Relaxed structures from a DFT study of these cases:
- FC6H4NH2 adsorbed on amorphous Al2O3 with 7.2 OH per nm²
- the reaction FC6H4NH2 → C6H5FN* + H* (by N-H scission) on amorphous Al2O3 with 7.2 OH per nm²
- the reaction OH* + FC6H4NH2 → C6H5FN* + H2O on amorphous Al2O3 with 7.2 OH per nm²

They can include metastable forms and reference structures, such as a clean host or a free molecule. Learned potentials proposed many of the starting structures, and made any amorphous part.

A slab (Al36C6FH18NO60), relaxed in r2SCAN+rVV10 with the first 52 atoms held:
122
Lattice="10.3634 0 0 -0.0736 10.699 0 0 0 32.5" pbc="T T F"
H 0.559 4.656 6
H 9.607 0.713 6.198
H 5.632 10.403 6.731
O 0.467 5.129 6.828
O 9.748 10.666 6.761
H 9.216 6.821 7.071
O 5.081 10.394 7.52
H 5.85 3.325 7.611
H 1.074 0.032 7.696
O 8.667 6.339 7.703
O 9.895 2.857 7.856
O 7.309 9.059 7.923
O 7.394 1.112 8.008
O 5.21 2.731 8.013
O 2.407 3.369 8.13
Al 9.449 4.684 8.081
Al 1.776 5.05 8.104
O 2.843 6.349 8.106
Al 8.641 10.293 8.097
O 1.708 0.529 8.281
Al 1.059 2.227 8.485
Al 5.694 1.061 8.626
O 7.882 4.029 8.639
O 9.609 8.793 8.656
Al 8.473 2.212 8.85
Al 5.698 9.097 8.78
Al 8.071 7.672 8.858
O 3.776 9.044 9.201
Al 3.864 3.176 9.336
O 0.419 4.942 9.326
O 9.387 0.712 9.424
Al 3.141 7.388 9.432
O 4.031 1.361 9.509
O 6.329 7.542 9.528
Al 2.936 10.63 9.5
O 5.972 10.427 9.972
Al 6.879 4.149 10.114
O 0.801 2.328 10.245
O 5.134 4.168 10.174
Al 10.305 8.272 10.16
O 1.593 7.613 10.329
O 9.011 7.104 10.36
O 7.605 2.534 10.503
O 2.728 4.054 10.619
Al 0.226 0.58 10.739
O 4.096 6.629 10.674
Al 0.954 4.024 10.782
O 1.936 10.629 10.955
O 7.274 5.504 11.122
Al 5.875 6.843 11.183
O 9.971 9.604 11.252
Al 4.009 4.947 11.604
Al 5.887 10.115 11.635
Al 8.894 5.93 11.705
O 10.067 4.556 11.958
Al 8.006 1.817 12.091
Al 1.989 7.278 12.077
O 9.724 1.305 12.213
O 6.374 8.451 12.196
O 4.388 10.549 12.474
O 6.874 0.551 12.584
O 2.474 5.654 12.564
O 5.234 5.976 12.62
O 0.278 7.435 12.672
Al 2.557 10.402 12.694
O 4.49 3.602 12.805
Al 10.103 9.141 12.903
O 2.75 8.529 13.06
O 7.6 3.119 13.173
O 2.298 1.449 13.292
O 8.623 5.937 13.513
O 0.895 10.24 13.529
Al 0.385 1.227 13.724
Al 3.508 2.548 13.799
Al 6.009 3.354 13.803
Al 9.697 4.351 13.833
Al 7.073 8.522 13.877
Al 5.372 0.247 14.01
O 8.823 8.626 13.968
Al 2.254 5.403 14.294
Al 5.135 6.162 14.323
O 0.203 2.889 14.358
O 5.068 1.916 14.49
Al 9.952 7.052 14.461
O 0.554 5.527 14.558
O 2.585 3.725 14.78
O 6.493 7.159 14.803
O 3.841 10.037 14.844
O 6.617 10.002 14.793
H 1.639 3.347 14.852
O 6.027 4.734 14.93
O 3.491 6.562 14.88
Al 2.852 8.358 14.929
O 9.461 0.835 15
Al 7.643 5.639 15.095
O 0.986 8.058 15.179
O 8.623 4.157 15.347
Al 8.033 10.66 15.701
Al 9.238 2.52 15.777
H 3.78 10.272 15.783
O 8.854 6.755 15.946
H 0.798 8.434 16.048
O 7.645 1.593 16.344
H 8.567 7.601 16.352
O 3.06 8.618 16.675
O 8.455 9.391 16.816
H 6.914 1.866 16.907
H 1.098 0.486 17.049
C 1.754 1.307 17.32
N 10.231 2.841 17.305
H 2.961 7.875 17.27
H 3.482 0.039 17.492
C 3.107 1.058 17.531
C 1.205 2.59 17.52
H 10.009 3.777 17.627
H 8.628 9.594 17.735
C 3.933 2.1 17.897
C 2.088 3.602 17.956
F 5.273 1.86 18.071
C 3.444 3.37 18.13
H 1.692 4.598 18.131
H 4.114 4.163 18.44

A slab (Al36C6FH20NO61), relaxed in r2SCAN+rVV10 with the first 52 atoms held:
125
Lattice="10.3634 0 0 -0.0736 10.699 0 0 0 32.5" pbc="T T F"
H 0.559 4.656 6
H 9.607 0.713 6.199
H 5.632 10.403 6.731
O 0.467 5.129 6.829
O 9.748 10.666 6.761
H 9.216 6.821 7.071
O 5.081 10.394 7.52
H 5.85 3.325 7.611
H 1.074 0.032 7.696
O 8.667 6.339 7.703
O 9.895 2.857 7.856
O 7.309 9.059 7.923
O 7.394 1.112 8.008
O 5.21 2.731 8.013
O 2.407 3.369 8.13
Al 9.449 4.684 8.081
Al 1.776 5.05 8.104
O 2.843 6.349 8.106
Al 8.641 10.293 8.097
O 1.708 0.529 8.281
Al 1.059 2.227 8.485
Al 5.694 1.061 8.626
O 7.882 4.029 8.639
O 9.609 8.793 8.656
Al 8.473 2.212 8.85
Al 5.698 9.097 8.78
Al 8.071 7.672 8.858
O 3.776 9.044 9.201
Al 3.864 3.176 9.336
O 0.419 4.942 9.326
O 9.387 0.712 9.424
Al 3.141 7.388 9.432
O 4.031 1.361 9.509
O 6.329 7.542 9.528
Al 2.936 10.63 9.5
O 5.972 10.427 9.972
Al 6.879 4.149 10.114
O 0.801 2.328 10.245
O 5.134 4.168 10.174
Al 10.305 8.272 10.16
O 1.593 7.613 10.329
O 9.011 7.104 10.36
O 7.605 2.534 10.503
O 2.728 4.054 10.619
Al 0.226 0.58 10.739
O 4.096 6.629 10.674
Al 0.954 4.024 10.781
O 1.936 10.629 10.955
O 7.274 5.504 11.122
Al 5.875 6.843 11.183
O 9.971 9.604 11.252
Al 4.009 4.947 11.604
Al 5.9 10.121 11.642
Al 8.887 5.94 11.721
O 10.042 4.539 11.954
Al 8.035 1.821 12.084
Al 1.991 7.263 12.076
O 9.756 1.324 12.22
O 6.375 8.444 12.197
O 4.395 10.534 12.494
O 6.89 0.572 12.574
O 2.473 5.641 12.557
O 5.233 5.973 12.616
O 0.264 7.416 12.648
Al 2.558 10.392 12.685
O 4.529 3.551 12.752
Al 10.098 9.12 12.896
O 2.743 8.529 13.052
O 7.694 3.128 13.199
O 2.316 1.426 13.337
O 8.594 5.936 13.54
O 0.889 10.219 13.53
Al 0.411 1.199 13.72
Al 3.509 2.589 13.832
Al 6.041 3.343 13.751
Al 9.589 4.353 13.819
Al 7.062 8.469 13.88
Al 5.349 0.23 14.031
O 8.811 8.637 13.96
Al 2.257 5.34 14.295
Al 5.139 6.127 14.318
O 0.269 2.907 14.379
Al 9.955 7.009 14.424
O 5.098 1.913 14.501
O 0.539 5.486 14.521
H 1.206 3.258 14.664
O 2.625 3.73 14.795
O 6.61 9.973 14.769
O 6.038 4.696 14.881
O 3.485 6.558 14.853
O 6.467 7.151 14.865
Al 2.853 8.323 14.922
O 3.88 9.989 14.899
O 9.444 0.885 14.956
O 0.99 8.037 15.146
Al 7.598 5.631 15.347
O 8.646 4.137 15.404
Al 8.037 10.642 15.615
Al 9.162 2.495 15.87
O 8.945 6.812 15.943
H 0.733 8.521 15.939
H 3.852 10.11 15.863
O 7.573 1.548 16.297
H 8.691 7.683 16.316
H 6.701 1.892 16.504
O 3.061 8.594 16.682
O 8.468 9.435 16.804
H 4.543 6.486 17.312
H 2.661 7.989 17.306
O 9.954 2.455 17.396
N 7.063 5.642 17.375
H 0.504 2.698 17.54
C 4.649 5.454 17.634
H 6.966 6.626 17.618
H 8.942 9.75 17.577
H 2.523 5.079 17.701
C 3.519 4.679 17.845
C 5.911 4.891 17.783
H 7.913 5.301 17.819
C 3.679 3.356 18.211
C 6.055 3.575 18.203
F 2.581 2.591 18.382
C 4.925 2.791 18.416
H 7.045 3.158 18.353
H 5.003 1.76 18.739
